Relaxed crystal structures

Na3BN2 (I4/mmm), relaxed in r2SCAN:
{"group": "I4/mmm", "cell": {"a": 3.966, "c": 10.707}, "sites": [["Na", "2a", 0, 0, 0], ["Na", "4d", 0, 0.5, 0.25], ["B", "2b", 0, 0, 0.5], ["N", "4e", 0, 0, 0.3745]]}

Na3N (Pm-3m), relaxed in B3LYP:
{"group": "Pm-3m", "cell": {"a": 4.709}, "sites": [["N", "1a", 0, 0, 0], ["Na", "3d", 0.5, 0, 0]]}

Rb2NaBN2 (I4/mmm), relaxed in r2SCAN:
{"group": "I4/mmm", "cell": {"a": 5.999, "c": 7.167}, "sites": [["Na", "2a", 0, 0, 0], ["Rb", "4d", 0, 0.5, 0.25], ["B", "2b", 0, 0, 0.5], ["N", "4e", 0, 0, 0.3114]]}

Na3BN2 (Immm), relaxed in r2SCAN:
{"group": "Immm", "cell": {"a": 5.795, "b": 4.004, "c": 6.997}, "sites": [["B", "2a", 0, 0, 0], ["N", "4e", 0.2312, 0, 0], ["Na", "2c", 0.5, 0.5, 0], ["Na", "4j", 0.5, 0, 0.2706]]}

RbNa2BN2 (Immm), relaxed in r2SCAN:
{"group": "Immm", "cell": {"a": 6.147, "b": 4.842, "c": 6.474}, "sites": [["B", "2a", 0, 0, 0], ["N", "4e", 0.2187, 0, 0], ["Rb", "2c", 0.5, 0.5, 0], ["Na", "4j", 0.5, 0, 0.2601]]}
